Relaxed crystal structures

Pr6P5 (C2/m), relaxed in r2SCAN:
{"group": "C2/m", "cell": {"a": 7.277, "b": 12.579, "c": 7.273, "beta": 109.52}, "sites": [["Pr", "4i", 0.2382, 0, 0.76], ["Pr", "8j", 0.2403, 0.1741, 0.2441], ["P", "2a", 0, 0, 0], ["P", "4g", 0, 0.3348, 0], ["P", "4h", 0, 0.1666, 0.5]]}

Ac6P5 (C2/m), relaxed in r2SCAN:
{"group": "C2/m", "cell": {"a": 7.676, "b": 13.279, "c": 7.68, "beta": 109.5}, "sites": [["Ac", "4i", 0.2403, 0, 0.7588], ["Ac", "8j", 0.2419, 0.1727, 0.2451], ["P", "2a", 0, 0, 0], ["P", "4g", 0, 0.3335, 0], ["P", "4h", 0, 0.1667, 0.5]]}
